Relaxed structures from a DFT study of a regular Al-O bond near the interface of amorphous Al2O3 on amorphous SiO2

They can include metastable forms and reference structures, such as a clean host or a free molecule. Learned potentials proposed many of the starting structures, and made any amorphous part.

A reaction's end (Al52H2O148Si35), relaxed in r2SCAN:
237
Lattice="11 0 0 0 11 0 0 0 24.3453" pbc="T T T"
Al 2.391 8.428 0.011
Al 5.368 1.009 0.117
Al 2.513 2.924 0.119
O 2.892 6.358 0.163
Si 7.138 7.407 0.229
O 4.198 8.719 0.325
O 1.059 1.968 0.357
Si 8.915 5.149 0.391
O 4.073 2.15 0.49
Al 6.019 4.799 0.566
O 2.387 10.31 0.568
Al 0.885 0.233 0.752
Al 10.531 2.812 0.846
O 7.675 4.346 1.131
O 9.454 1.544 1.188
O 6.081 6.531 1.158
Al 9.862 7.764 1.196
O 8.104 8.305 1.223
O 9.566 6.04 1.62
Al 3.846 10.029 1.578
O 5.161 0.201 1.723
O 2.666 3.72 1.744
O 1.887 8.012 1.668
Al 2.407 6.329 1.903
O 5.461 4.083 2.054
Al 4.185 2.936 2.165
O 10.939 3.545 2.4
O 0.623 10.879 2.5
Al 8.534 1.263 2.584
O 10.534 8.531 2.563
Al 7.433 9.089 2.813
Al 1.27 9.205 2.846
O 7.517 10.832 2.777
O 1.209 5.547 2.916
Al 5.46 6.776 2.895
O 5.823 8.464 2.92
Al 7.157 4.098 2.984
Al 10.337 5.154 2.969
O 7.109 2.267 3.102
O 3.071 9.912 3.142
Al 1.55 3.697 3.17
O 3.714 6.436 3.152
Al 5.95 0.861 3.257
O 4.433 1.992 3.629
O 8.784 4.379 3.685
Al 0.349 0.891 3.929
O 1.693 2.006 3.86
O 6.387 5.596 3.9
O 9.617 1.344 3.987
O 8.414 8.37 4.063
O 10.187 6.261 4.309
Al 10.222 7.99 4.299
O 2.783 4.083 4.428
O 0.985 8.561 4.479
Al 3.865 10.319 4.651
O 5.563 10.831 4.673
Al 3.066 5.769 4.751
Al 3.169 2.352 4.993
Al 9.159 5.172 5.339
Al 9.439 2.322 5.458
O 10.94 3.198 5.483
O 3.545 8.797 5.504
O 0.276 10.906 5.464
O 3.004 0.55 5.599
Al 6.25 5.91 5.726
O 4.425 5.739 5.821
Al 7.926 8.183 5.774
Al 1.876 8.342 5.937
O 8.03 6.358 6.017
O 6.136 7.715 6.039
O 8.426 3.624 6.082
O 2.016 6.595 6.076
O 7.995 9.999 6.115
O 9.887 8.329 6.158
Al 6.512 10.984 6.241
Al 9.725 10.387 6.445
Al 1.618 0.161 6.605
O 6.606 1.625 6.63
O 3.537 2.964 6.703
O 10.376 5.452 6.679
Al 4.717 8.447 6.736
O 9.496 1.187 6.789
O 6.112 4.546 6.959
Al 0.001 3.887 7.066
Al 7.143 3.142 7.175
O 5.555 9.92 7.215
Al 4.368 4.529 7.266
O 1.735 9.513 7.334
Al 9.918 6.864 7.609
O 1.56 4.221 7.733
O 1.297 1.436 7.759
Al 1.9 5.932 7.767
O 10.183 10.423 8.185
Al 2.538 2.81 8.311
O 3.572 5.827 8.319
Al 10.522 1.273 8.357
O 10.165 3.077 8.437
O 3.981 8.518 8.364
O 0.564 6.932 8.456
O 8.85 8.041 8.501
O 8.889 5.638 8.747
Al 5.725 9.27 8.897
O 7.38 3.369 8.959
O 4.212 3.6 9.042
Al 2.52 9.321 8.978
Al 8.987 9.633 9.194
O 7.321 10.18 9.161
Al 8.986 3.999 9.386
Al 7.863 6.888 9.385
O 6.275 7.664 9.504
H 5.83 1.713 9.567
Al 5.832 3.45 9.901
O 5.011 10.479 9.877
O 1.953 2.679 10.019
O 2.422 10.794 9.992
Al 3.775 5.295 10.11
Al 6.604 0.418 10.24
O 10.776 1.008 10.204
Al 0.791 6.837 10.243
O 1.844 5.391 10.26
O 2.004 8.174 10.312
O 5.643 5.168 10.425
O 8.142 1.124 10.806
Al 1.528 1.183 10.849
O 9.47 9.848 10.831
O 9.451 4.057 11.038
O 7.865 6.692 11.125
O 4.078 6.842 11.113
O 10.393 7.255 11.126
Si 9.534 0.407 11.182
Al 5.934 6.839 11.181
Al 3.921 10.696 11.197
Al 1.596 3.904 11.374
O 5.73 2.844 11.64
H 5.542 1.858 11.675
Si 2.985 7.912 11.667
O 5.678 0.377 11.911
O 3.322 4.125 11.927
O 2.984 0.897 12.128
Si 9.137 7.108 12.114
O 3.648 9.262 12.107
O 0.876 2.313 12.233
Si 9.097 4.357 12.575
O 0.806 4.888 12.618
O 9.979 0.679 12.709
O 1.991 7.244 12.725
O 6.079 7.779 12.674
O 7.492 4.271 12.834
Si 6.332 3.269 13.148
O 9.38 5.851 13.086
O 8.629 8.306 13.074
Si 10.692 1.999 13.336
Si 6.044 0.386 13.518
O 9.707 3.236 13.534
Si 3.568 4.028 13.544
Si 1.485 5.951 13.592
Si 7.116 8.474 13.681
Si 3.158 1.025 13.765
O 6.741 1.839 13.802
O 5.154 4.064 13.894
O 6.905 10.101 13.874
O 3.036 2.596 14.122
O 4.593 0.431 14.219
O 2.798 5.244 14.283
O 2.074 0.117 14.524
O 0.489 6.546 14.695
O 0.08 1.66 14.857
O 7.026 7.861 15.178
Si 0.999 0.602 15.637
Si 10.874 6.577 16.169
O 0.185 10.366 16.229
O 9.719 5.462 16.415
O 10.216 8.022 16.5
O 1.764 1.338 16.828
Si 6.823 7.921 16.776
O 5.333 7.403 17.148
O 1.092 6.317 17.184
Si 10.614 9.344 17.337
O 7.069 9.488 17.254
O 7.71 6.769 17.495
O 8.119 1.231 17.609
O 1.705 3.794 17.634
Si 8.76 5.57 17.727
O 8.118 4.065 17.949
O 3.161 8.422 17.917
Si 1.832 2.273 18.119
O 9.393 10.011 18.136
Si 7.918 10.635 18.081
Si 1.825 5.305 18.183
O 3.375 5.778 18.202
Si 4.181 7.197 18.233
O 0.654 8.959 18.498
Si 7.957 2.569 18.588
O 3.265 2.032 18.838
O 9.673 6.129 18.955
Si 2.157 9.031 19.021
O 0.709 1.812 19.218
O 6.471 2.324 19.226
O 2.529 10.558 19.306
O 7.208 10.796 19.539
O 1.067 5.313 19.627
O 9.008 2.487 19.844
O 4.718 7.304 19.781
Si 3.276 0.833 19.931
Si 6.279 0.988 20.149
O 4.776 0.44 20.239
Si 10.632 5.807 20.226
O 2.341 8.122 20.348
Si 0.764 1.461 20.819
O 9.716 4.762 21.043
Si 3.689 7.532 21.025
O 2.353 1.316 21.198
Si 9.536 3.199 21.217
O 10.977 0.138 21.28
O 10.963 6.909 21.326
O 0.009 2.643 21.613
O 6.604 1.368 21.654
O 3.412 6.201 21.887
O 4.327 8.64 22.016
O 9.892 9.023 22.133
O 8.489 2.94 22.418
Si 10.105 10.562 22.537
Si 10.997 7.913 22.579
O 8.696 0.326 22.713
Si 7.696 1.582 22.807
O 1.51 8.391 22.896
O 2.505 4.081 23.222
Si 3.45 5.374 23.276
Si 5.074 9.153 23.322
O 5.163 10.725 23.354
O 6.479 8.355 23.485
O 4.976 4.907 23.585
O 8.013 6.221 23.858
O 10.489 7.363 24.014
O 10.831 10.543 23.963
O 6.873 1.785 24.178
O 10.029 4.169 24.206

A reaction's end (Al52H2O148Si35), relaxed in r2SCAN:
237
Lattice="11 0 0 0 11 0 0 0 24.3453" pbc="T T T"
Al 2.384 8.436 0.032
Al 5.348 1.004 0.127
Al 2.494 2.913 0.122
O 2.872 6.354 0.186
Si 7.125 7.43 0.239
O 4.19 8.714 0.349
O 1.038 1.958 0.354
Si 8.892 5.165 0.403
O 4.071 2.168 0.493
Al 5.991 4.829 0.576
O 2.388 10.313 0.588
Al 0.876 0.221 0.754
Al 10.508 2.815 0.835
O 7.642 4.356 1.126
O 9.436 1.539 1.17
O 6.064 6.557 1.169
Al 9.849 7.772 1.226
O 8.09 8.325 1.238
O 9.526 6.052 1.643
Al 3.835 10.014 1.612
O 5.134 0.199 1.734
O 2.631 3.71 1.743
O 1.867 8.021 1.683
Al 2.377 6.336 1.916
O 5.428 4.121 2.068
Al 4.164 2.959 2.164
O 10.903 3.546 2.393
O 0.617 10.868 2.502
Al 8.501 1.276 2.562
O 10.517 8.53 2.602
Al 7.41 9.102 2.827
O 7.489 10.845 2.783
O 1.168 5.551 2.904
Al 5.427 6.79 2.907
O 5.795 8.479 2.942
Al 1.254 9.196 2.878
Al 7.125 4.12 2.991
Al 10.307 5.156 2.979
O 7.078 2.282 3.094
Al 1.51 3.703 3.164
O 3.679 6.455 3.171
O 3.063 9.881 3.182
Al 5.92 0.872 3.258
O 4.408 2.004 3.619
O 8.752 4.394 3.681
Al 0.317 0.887 3.913
O 1.649 2.015 3.874
O 6.362 5.626 3.917
O 9.594 1.363 3.961
O 8.384 8.382 4.08
O 10.176 6.261 4.331
Al 10.197 7.99 4.332
O 2.754 4.098 4.399
O 0.981 8.548 4.516
Al 3.854 10.298 4.689
O 5.54 10.847 4.685
Al 3.036 5.773 4.772
Al 3.144 2.368 4.965
Al 9.136 5.178 5.346
Al 9.404 2.365 5.413
O 10.869 3.306 5.418
O 0.238 10.899 5.443
O 2.979 0.555 5.593
O 3.556 8.813 5.621
O 4.411 5.74 5.814
Al 6.227 5.949 5.75
Al 7.89 8.215 5.796
O 8.357 3.637 6.047
O 8.009 6.388 6.005
Al 1.87 8.329 5.976
O 1.99 6.586 6.123
O 7.967 10.04 6.101
Al 6.499 0.033 6.232
O 6.111 7.74 6.154
O 9.837 8.348 6.179
Al 9.688 10.421 6.435
Al 1.579 0.156 6.582
O 6.514 1.669 6.644
O 3.524 3.025 6.637
O 9.47 1.224 6.739
O 10.3 5.462 6.733
Al 4.728 8.521 6.893
Al 10.997 3.909 7.034
O 6.103 4.61 7.015
Al 7.101 3.173 7.158
Al 4.341 4.576 7.261
O 5.596 9.997 7.274
O 1.685 9.519 7.354
Al 9.813 6.897 7.616
O 1.233 1.465 7.683
O 1.56 4.219 7.701
H 3.878 1.29 7.806
Al 1.841 5.936 7.842
Al 2.55 2.771 8.241
O 10.12 10.471 8.179
Al 10.496 1.306 8.332
O 3.546 5.892 8.334
O 10.121 3.1 8.374
H 3.758 1.005 8.495
O 0.464 6.96 8.459
O 8.754 8.109 8.514
O 3.991 8.738 8.525
O 8.716 5.689 8.754
O 7.36 3.296 8.961
O 4.266 3.636 8.967
Al 2.423 9.367 9.021
Al 5.715 9.581 9.012
Al 8.938 9.7 9.225
Al 8.982 4.041 9.344
O 7.324 10.38 9.331
Al 7.744 6.987 9.418
O 6.218 7.902 9.633
O 5.057 0.053 9.777
Al 5.836 3.643 9.845
O 1.951 2.696 9.937
O 2.426 10.825 10.003
Al 3.723 5.327 10.124
O 10.832 1.022 10.177
O 1.761 5.437 10.17
Al 0.684 6.862 10.239
O 1.9 8.192 10.314
O 5.624 5.282 10.41
Al 6.671 0.616 10.547
Al 1.584 1.218 10.823
O 9.529 9.851 10.835
O 8.294 1.206 10.947
O 9.786 4.146 10.889
O 5.914 2.388 11.113
O 4.006 6.854 11.137
Si 9.658 0.397 11.211
O 7.784 6.735 11.15
Al 5.863 6.957 11.242
O 10.323 7.235 11.182
Al 4.029 10.784 11.172
Al 1.525 3.935 11.267
Si 2.923 7.956 11.639
O 3.327 4.135 11.684
O 3.673 9.292 11.944
O 5.817 10.898 11.985
O 3.096 0.963 12.096
O 0.948 2.347 12.191
O 7.593 3.973 12.227
Si 9.064 7.062 12.154
Si 9.178 4.276 12.386
Si 6.438 2.954 12.606
O 0.9 4.918 12.604
O 10.202 0.596 12.722
O 1.97 7.344 12.769
O 6.031 7.769 12.8
O 9.265 5.736 13.053
O 8.602 8.243 13.153
Si 10.791 1.993 13.314
O 5.314 3.862 13.335
Si 3.706 4.017 13.282
O 9.725 3.172 13.399
Si 6.109 0.242 13.54
O 6.867 1.691 13.528
Si 1.628 5.953 13.569
Si 3.251 1.097 13.73
Si 7.106 8.41 13.81
O 3.117 2.684 14.019
O 3.069 5.3 14.044
O 4.668 0.499 14.225
O 6.921 10.014 14.153
O 2.143 0.201 14.475
O 0.669 6.381 14.775
O 0.169 1.749 14.856
O 7.066 7.712 15.269
Si 1.062 0.636 15.603
O 0.222 10.386 16.139
Si 10.975 6.52 16.207
O 10.337 7.996 16.425
O 9.79 5.437 16.453
O 1.828 1.308 16.832
Si 6.868 7.838 16.86
O 5.395 7.28 17.234
Si 10.677 9.344 17.247
O 1.131 6.293 17.303
O 7.076 9.417 17.312
O 8.154 1.186 17.611
O 7.796 6.732 17.593
O 1.709 3.749 17.671
Si 8.841 5.522 17.773
O 3.204 8.329 17.909
O 8.196 4.016 17.973
O 9.434 9.968 18.047
Si 1.868 2.225 18.137
Si 7.956 10.586 18.08
Si 1.859 5.242 18.265
O 3.417 5.693 18.282
Si 4.215 7.116 18.29
O 0.714 8.999 18.421
Si 8.011 2.519 18.6
O 3.299 2.01 18.869
O 9.759 6.061 19.003
Si 2.203 8.998 18.979
O 0.744 1.722 19.218
O 6.522 2.286 19.234
O 2.628 10.511 19.251
O 7.284 10.765 19.559
O 1.121 5.219 19.718
O 4.718 7.279 19.841
Si 3.33 0.782 19.929
O 9.053 2.421 19.865
O 4.833 0.4 20.236
Si 6.335 0.95 20.158
Si 10.68 5.726 20.293
O 2.326 8.111 20.332
Si 0.797 1.387 20.822
O 9.731 4.693 21.088
Si 3.658 7.528 21.052
O 2.383 1.209 21.2
Si 9.584 3.123 21.242
O 10.965 0.094 21.294
O 0.002 6.825 21.398
O 0.078 2.597 21.607
O 6.635 1.344 21.666
O 3.365 6.201 21.909
O 4.29 8.639 22.042
O 9.908 8.961 22.136
O 8.57 2.83 22.461
Si 10.101 10.501 22.548
Si 0.017 7.871 22.613
O 8.67 0.216 22.741
Si 7.716 1.508 22.837
O 1.523 8.379 22.907
O 2.483 4.075 23.232
Si 3.42 5.373 23.293
Si 5.049 9.159 23.337
O 5.122 10.731 23.357
O 6.464 8.377 23.495
O 4.952 4.919 23.593
O 8.002 6.246 23.868
O 10.832 10.502 23.973
O 10.512 7.358 24.062
O 6.88 1.73 24.197
O 10.008 4.189 24.216

A reaction's end (Al52H2O148Si35), relaxed in r2SCAN:
237
Lattice="11 0 0 0 11 0 0 0 24.3453" pbc="T T T"
Al 2.385 8.442 -0.002
Al 5.363 1.003 0.114
Al 2.515 2.918 0.107
O 2.882 6.353 0.137
Si 7.147 7.417 0.215
O 1.059 1.967 0.35
O 4.194 8.713 0.315
Si 8.924 5.159 0.383
O 4.074 2.152 0.486
Al 6.023 4.803 0.556
O 2.388 10.311 0.572
Al 0.883 0.234 0.752
Al 10.534 2.819 0.834
O 7.681 4.356 1.121
O 6.086 6.539 1.134
O 9.46 1.552 1.184
Al 9.87 7.769 1.188
O 8.111 8.311 1.216
O 9.573 6.045 1.618
O 1.876 8.01 1.65
Al 3.853 10.019 1.58
O 5.161 0.197 1.719
O 2.661 3.724 1.73
Al 2.402 6.327 1.87
O 5.464 4.09 2.045
Al 4.185 2.947 2.156
O 10.942 3.565 2.383
O 0.623 10.881 2.499
Al 8.535 1.274 2.579
O 10.531 8.535 2.56
Al 7.438 9.101 2.806
Al 1.27 9.207 2.833
O 7.52 10.843 2.77
O 1.229 5.557 2.932
Al 5.465 6.787 2.864
O 5.825 8.476 2.9
Al 7.166 4.111 2.975
Al 10.34 5.164 2.972
O 7.11 2.278 3.096
O 3.721 6.442 3.096
O 3.077 9.899 3.144
Al 5.95 0.869 3.25
Al 1.546 3.692 3.159
O 4.428 1.993 3.615
O 8.792 4.384 3.69
Al 0.345 0.883 3.934
O 1.681 2.004 3.854
O 6.407 5.623 3.868
O 9.62 1.357 3.985
O 8.411 8.396 4.071
O 10.19 6.28 4.305
Al 10.217 8.011 4.302
O 2.785 4.074 4.405
O 0.975 8.602 4.476
Al 3.043 5.777 4.673
Al 3.87 10.32 4.654
O 5.565 10.843 4.669
Al 3.161 2.347 4.976
Al 9.169 5.197 5.343
Al 9.436 2.354 5.446
O 10.934 3.245 5.466
O 3.553 8.809 5.529
O 0.276 10.922 5.481
O 2.998 0.552 5.596
O 4.419 5.723 5.723
Al 6.245 5.931 5.692
Al 7.919 8.205 5.785
Al 1.876 8.374 5.924
O 8.027 6.378 6.001
O 1.984 6.615 5.984
O 8.443 3.66 6.101
O 6.124 7.723 6.065
O 7.994 10.023 6.124
Al 6.512 0.015 6.239
O 9.886 8.343 6.168
Al 9.72 10.419 6.455
Al 1.62 0.175 6.624
O 6.62 1.664 6.593
O 3.519 2.968 6.687
O 10.397 5.491 6.688
O 9.505 1.224 6.781
Al 4.718 8.474 6.781
O 6.098 4.568 6.921
Al 10.985 3.902 7.063
Al 7.142 3.176 7.175
Al 4.348 4.543 7.168
O 5.558 9.951 7.213
O 1.731 9.52 7.351
Al 1.841 5.953 7.64
Al 9.909 6.902 7.625
O 1.549 4.239 7.739
O 1.298 1.458 7.772
O 3.539 5.931 8.146
O 10.153 10.46 8.198
Al 2.541 2.838 8.319
Al 10.513 1.301 8.368
O 10.163 3.108 8.438
O 3.982 8.573 8.412
O 0.576 6.922 8.47
O 8.831 8.094 8.501
O 8.886 5.691 8.741
O 7.38 3.436 8.949
Al 5.695 9.393 8.93
O 4.183 3.719 9
Al 2.502 9.344 9.025
Al 8.928 9.693 9.201
O 7.277 10.284 9.203
Al 8.985 4.044 9.38
Al 7.84 6.938 9.374
H 5.86 1.799 9.462
O 6.279 7.773 9.539
O 4.912 10.674 9.776
Al 5.818 3.474 9.903
Al 3.844 5.487 9.864
O 2.011 2.668 10.051
O 2.359 10.785 10.059
O 10.759 1.048 10.21
Al 6.549 0.548 10.29
O 5.649 5.254 10.311
O 1.977 5.381 10.305
Al 0.832 6.792 10.251
O 2.001 8.155 10.353
O 8.132 1.208 10.831
O 9.431 9.888 10.833
Al 1.512 1.175 10.877
O 9.497 4.072 11.02
O 7.879 6.705 11.109
O 4.104 6.872 11.075
Si 9.506 0.448 11.185
Al 5.957 6.885 11.184
O 10.44 7.199 11.16
Al 3.966 10.745 11.227
Al 1.628 3.885 11.387
O 5.497 2.899 11.585
Si 3.014 7.918 11.687
H 4.144 3.367 11.783
O 5.718 0.175 11.896
Si 9.155 7.069 12.117
O 3.678 9.275 12.083
O 2.989 0.898 12.203
O 0.878 2.326 12.241
O 3.322 3.881 12.166
Si 9.045 4.309 12.546
O 0.9 4.903 12.623
O 9.991 0.676 12.709
O 7.44 4.174 12.705
O 6.102 7.755 12.71
O 2.131 7.223 12.827
Si 6.261 3.161 13.006
O 9.334 5.793 13.082
O 8.666 8.269 13.082
Si 10.692 1.996 13.339
Si 6.075 0.312 13.47
O 9.696 3.225 13.524
Si 1.54 5.94 13.642
O 6.766 1.772 13.681
Si 7.158 8.449 13.705
Si 3.182 0.923 13.843
Si 3.57 3.888 13.84
O 6.957 10.063 13.93
O 5.173 3.912 13.977
O 4.639 0.356 14.226
O 3.02 2.464 14.363
O 2.79 5.166 14.411
O 2.086 0.012 14.588
O 0.492 6.527 14.698
O 0.121 1.649 14.845
O 7.075 7.81 15.195
Si 0.988 0.563 15.65
Si 10.869 6.554 16.173
O 0.115 10.362 16.229
O 9.716 5.438 16.416
O 10.21 7.996 16.506
Si 6.836 7.885 16.785
O 1.731 1.289 16.862
O 5.337 7.371 17.132
O 1.091 6.291 17.184
Si 10.597 9.321 17.343
O 7.069 9.451 17.271
O 7.706 6.732 17.525
O 8.133 1.192 17.631
O 1.713 3.769 17.629
Si 8.765 5.537 17.735
O 3.175 8.412 17.908
O 8.134 4.03 17.958
Si 1.824 2.25 18.13
Si 7.915 10.597 18.101
Si 1.829 5.281 18.182
O 3.378 5.763 18.195
Si 4.188 7.18 18.222
O 9.384 9.96 18.177
O 0.668 8.946 18.478
Si 7.967 2.536 18.6
O 3.261 2.012 18.844
O 9.688 6.098 18.955
Si 2.166 9.017 19.011
O 0.705 1.813 19.242
O 6.476 2.297 19.23
O 2.529 10.541 19.317
O 1.079 5.288 19.631
O 7.199 10.767 19.556
O 4.728 7.291 19.769
Si 3.275 0.818 19.94
O 9.01 2.462 19.864
Si 6.279 0.967 20.159
Si 10.643 5.785 20.228
O 4.774 0.426 20.253
O 2.348 8.101 20.333
Si 0.766 1.448 20.837
Si 3.698 7.519 21.011
O 9.729 4.743 21.05
O 2.356 1.302 21.21
Si 9.538 3.182 21.232
O 10.985 0.119 21.292
O 10.969 6.897 21.321
O 0.006 2.621 21.642
O 6.606 1.355 21.662
O 3.419 6.186 21.867
O 4.332 8.627 22.006
O 9.886 9.009 22.138
O 8.485 2.933 22.431
Si 10.105 10.547 22.545
Si 0.002 7.904 22.572
O 8.7 0.318 22.719
Si 7.697 1.571 22.815
O 1.512 8.399 22.878
O 2.509 4.069 23.205
Si 3.451 5.365 23.259
Si 5.07 9.152 23.312
O 5.145 10.724 23.346
O 6.485 8.37 23.478
O 4.976 4.902 23.577
O 8.027 6.233 23.847
O 10.508 7.353 24.013
O 10.828 10.526 23.974
O 6.874 1.77 24.186
O 10.035 4.178 24.195

A reaction's end (Al52H2O148Si35), relaxed in HSE06:
237
Lattice="11 0 0 0 11 0 0 0 24.3453" pbc="T T T"
Al 2.368 8.441 0.042
Al 5.352 1.01 0.121
Al 2.492 2.911 0.132
O 2.871 6.351 0.202
Si 7.116 7.432 0.261
O 1.031 1.963 0.362
Si 8.877 5.164 0.417
O 4.17 8.732 0.353
O 4.072 2.168 0.497
Al 5.982 4.839 0.593
O 2.357 10.315 0.597
Al 0.847 0.23 0.764
Al 10.502 2.815 0.849
O 7.629 4.364 1.143
O 9.451 1.527 1.197
O 6.053 6.561 1.185
Al 9.842 7.768 1.232
O 8.085 8.319 1.256
O 9.531 6.047 1.644
Al 3.812 10.039 1.604
O 5.129 0.206 1.73
O 1.864 8.021 1.693
O 2.63 3.697 1.753
Al 2.379 6.341 1.929
O 5.423 4.117 2.078
Al 4.162 2.954 2.169
O 10.904 3.55 2.399
O 0.609 10.872 2.514
Al 8.499 1.273 2.576
O 10.518 8.526 2.603
Al 7.409 9.101 2.842
O 7.483 10.845 2.789
O 1.172 5.546 2.909
Al 5.427 6.788 2.925
Al 1.25 9.201 2.881
Al 7.12 4.12 2.999
Al 10.307 5.154 2.984
O 5.806 8.468 2.968
O 7.075 2.279 3.094
Al 1.511 3.705 3.169
O 3.678 6.455 3.182
O 3.061 9.893 3.18
Al 5.916 0.871 3.257
O 4.402 1.998 3.621
O 8.748 4.396 3.684
Al 0.312 0.892 3.924
O 1.641 2.021 3.887
O 6.357 5.618 3.925
O 9.589 1.362 3.975
O 8.394 8.393 4.089
O 10.173 6.261 4.33
Al 10.198 7.99 4.335
O 2.756 4.096 4.402
O 0.978 8.554 4.519
Al 3.852 10.309 4.686
O 5.537 10.854 4.688
Al 3.04 5.769 4.779
Al 3.138 2.369 4.968
Al 9.135 5.179 5.347
Al 9.402 2.371 5.419
O 10.858 3.318 5.418
O 0.237 10.9 5.449
O 2.974 0.558 5.595
O 3.559 8.824 5.618
O 4.412 5.742 5.82
Al 6.228 5.949 5.755
Al 7.897 8.214 5.8
O 8.007 6.387 6.002
Al 1.876 8.335 5.973
O 8.358 3.641 6.051
O 1.997 6.593 6.121
O 7.97 10.039 6.103
Al 6.504 0.033 6.232
O 6.116 7.738 6.16
O 9.836 8.343 6.182
Al 9.687 10.429 6.435
Al 1.578 0.157 6.585
O 6.531 1.667 6.637
O 3.519 3.027 6.64
O 9.474 1.228 6.739
O 10.3 5.467 6.732
Al 4.735 8.529 6.884
Al 10.987 3.912 7.035
O 6.097 4.604 7.007
Al 7.099 3.173 7.155
Al 4.339 4.575 7.262
O 5.602 9.999 7.273
O 1.693 9.52 7.354
Al 9.814 6.897 7.618
O 1.231 1.468 7.681
O 1.55 4.219 7.698
H 3.877 1.303 7.814
Al 1.837 5.933 7.837
Al 2.544 2.776 8.237
O 10.113 10.478 8.175
Al 10.496 1.309 8.327
O 3.538 5.883 8.33
O 10.114 3.102 8.372
H 3.755 1.021 8.505
O 0.465 6.951 8.462
O 8.759 8.11 8.513
O 3.999 8.736 8.515
O 8.716 5.695 8.748
O 7.355 3.304 8.954
O 4.268 3.64 8.967
Al 2.434 9.364 9.019
Al 5.717 9.574 9.01
Al 8.936 9.701 9.22
Al 8.975 4.047 9.336
O 7.321 10.368 9.336
Al 7.751 6.992 9.417
O 6.222 7.895 9.627
O 5.059 0.044 9.775
Al 5.836 3.642 9.845
O 1.959 2.694 9.935
O 2.429 10.822 9.998
Al 3.725 5.322 10.115
O 10.834 1.02 10.167
O 1.765 5.431 10.173
Al 0.688 6.854 10.242
O 1.906 8.185 10.305
O 5.624 5.28 10.404
Al 6.67 0.605 10.547
Al 1.584 1.215 10.813
O 9.537 9.85 10.823
O 8.293 1.192 10.933
O 9.762 4.146 10.883
O 5.924 2.385 11.109
O 7.787 6.732 11.144
O 4.01 6.848 11.123
Si 9.661 0.394 11.196
Al 5.866 6.949 11.23
O 10.326 7.23 11.182
Al 4.027 10.778 11.165
Al 1.543 3.929 11.268
Si 2.929 7.947 11.627
O 3.337 4.131 11.683
O 3.675 9.282 11.926
O 5.808 10.898 11.981
O 3.091 0.949 12.093
Si 9.065 7.054 12.149
O 0.95 2.341 12.18
O 7.589 3.964 12.244
Si 9.171 4.269 12.382
Si 6.438 2.941 12.607
O 0.913 4.909 12.602
O 10.203 0.595 12.704
O 1.981 7.332 12.756
O 6.029 7.756 12.786
O 9.266 5.728 13.045
O 8.593 8.227 13.151
Si 10.792 1.986 13.298
O 5.313 3.845 13.337
Si 3.71 4.007 13.28
O 9.732 3.167 13.387
Si 6.103 0.232 13.535
O 6.862 1.677 13.525
Si 1.64 5.946 13.563
Si 3.251 1.088 13.723
Si 7.096 8.396 13.799
O 3.12 2.674 14.008
O 3.076 5.29 14.041
O 6.912 9.999 14.137
O 4.665 0.49 14.221
O 2.146 0.195 14.47
O 0.164 1.731 14.838
O 0.684 6.38 14.766
O 7.036 7.704 15.257
Si 1.065 0.633 15.592
O 0.243 10.383 16.142
Si 10.99 6.519 16.197
O 9.805 5.44 16.441
O 10.361 7.996 16.416
O 1.829 1.329 16.806
Si 6.864 7.831 16.849
Si 10.693 9.341 17.244
O 1.144 6.288 17.288
O 5.399 7.279 17.251
O 7.089 9.408 17.292
O 8.157 1.179 17.584
O 7.798 6.722 17.563
O 1.704 3.753 17.682
Si 8.843 5.517 17.75
O 8.199 4.01 17.934
O 3.211 8.319 17.922
O 9.442 9.967 18.027
Si 1.871 2.225 18.121
Si 7.963 10.58 18.054
Si 1.86 5.245 18.265
O 3.417 5.688 18.288
Si 4.218 7.106 18.302
O 0.723 8.996 18.423
Si 8.016 2.515 18.565
O 3.302 2.009 18.844
O 9.746 6.056 18.989
Si 2.21 8.996 18.983
O 0.754 1.704 19.195
O 6.53 2.284 19.203
O 2.635 10.511 19.235
O 7.283 10.764 19.525
O 1.111 5.243 19.71
O 9.06 2.429 19.825
Si 3.333 0.785 19.904
O 4.717 7.262 19.853
Si 6.339 0.949 20.123
O 4.836 0.407 20.203
Si 10.666 5.735 20.281
O 2.34 8.124 20.343
Si 0.804 1.39 20.8
O 9.722 4.693 21.068
Si 3.663 7.524 21.062
O 2.389 1.214 21.174
Si 9.586 3.122 21.204
O 10.971 0.11 21.295
O 10.977 6.827 21.395
O 6.638 1.331 21.632
O 0.085 2.612 21.56
O 3.365 6.204 21.926
O 4.302 8.63 22.051
O 9.918 8.973 22.119
O 8.577 2.812 22.42
Si 10.104 10.508 22.539
Si 0.002 7.871 22.612
O 8.669 0.212 22.726
Si 7.714 1.501 22.802
O 1.509 8.361 22.921
O 2.487 4.077 23.248
Si 3.419 5.376 23.309
Si 5.042 9.163 23.348
O 5.107 10.733 23.363
O 6.455 8.386 23.528
O 4.95 4.925 23.608
O 7.983 6.245 23.888
O 10.825 10.514 23.965
O 10.477 7.37 24.056
O 6.88 1.728 24.161
O 9.975 4.174 24.228
